Relaxed crystal structures

SrCrO2 (P4/mmm), relaxed in HSE06:
{"group": "P4/mmm", "cell": {"a": 3.985, "c": 3.425}, "sites": [["Sr", "1d", 0.5, 0.5, 0.5], ["Cr", "1a", 0, 0, 0], ["O", "2f", 0, 0.5, 0]]}
